Pt2PdB (Cmcm)

The starting structure is a guess, made by putting other elements into another crystal's structure, and relaxing or resizing it with learned potentials.

Method
r2SCAN: meta-GGA DFT (our DFT code), gave the structure
HSE06: hybrid DFT (our DFT code), at the r2SCAN geometry
PBEsol: plane-wave DFT (our DFT code), relaxed for itself
MACE-MPA-0: machine-learned potential, relaxed for itself

Computing times, on virtual CPUs of a shared AMD EPYC server
Method | k-points | One run
r2SCAN (our DFT code) | 12×12×7 | 1.8 min on 1 CPU
r2SCAN (VASP) | 12×12×7 | not given
PBEsol (our DFT code) | 12×12×7 | 76 s on 1 CPU
r2SCAN+SOC (our DFT code) | 12×12×7 | 81 s on 4 CPUs
TM (VASP) | 12×12×7 | not given
HSE06 (our DFT code) | 11×11×7 | 36 s on 16 CPUs
HSE12s (our DFT code) | 11×11×7 | 41 s on 16 CPUs
MACE-MPA-0 | n/a | under 1 s on 1 CPU
One run is the wall time to compute the 8-atom cell from scratch, at fixed geometry with those k-points, plus any analysis of its bands, orbitals and charges, which differs between methods.

HSE06 tends to make a metal's bands too wide and its moments too large, so a GGA is often nearer to measurement. The density of states is a broadened average over interpolated bands, and can be 20% or more from the value at the Fermi level itself.

Structure
Orthorhombic, Cmcm (No. 63), with a = 3.369 Å, b = 11.590 Å, c = 5.478 Å
B 4c (0, 0.1929, 1/4)
Pd 4c (0, 0.0021, 3/4)
Pt 8f (0, 0.3452, 0.001)

Stability
At 0 K, PBEsol finds no imaginary vibration at the zone centre.

Properties
Formation energy (eV/atom): r2SCAN gives −0.248, PBEsol gives −0.241, MACE-MPA-0 gives −0.242
Volume per atom (Å³): r2SCAN gives 13.37, PBEsol gives 13.13, MACE-MPA-0 gives 13.62
Bulk modulus (GPa): PBEsol gives 244, MACE-MPA-0 gives 213
Density of states at E_F (states/eV per atom): r2SCAN gives 0.44, HSE06 gives 0.33, PBEsol gives 0.48
Shear modulus (GPa): PBEsol gives 57, MACE-MPA-0 gives 54
Debye temperature from elasticity (K): PBEsol gives 269, MACE-MPA-0 gives 263
Highest phonon at Γ (cm⁻¹): PBEsol gives 515, MACE-MPA-0 gives 462

It has no band gap in r2SCAN, and the states at the Fermi level are mainly Pt d and Pd d. It has none in HSE06 or HSE12s either.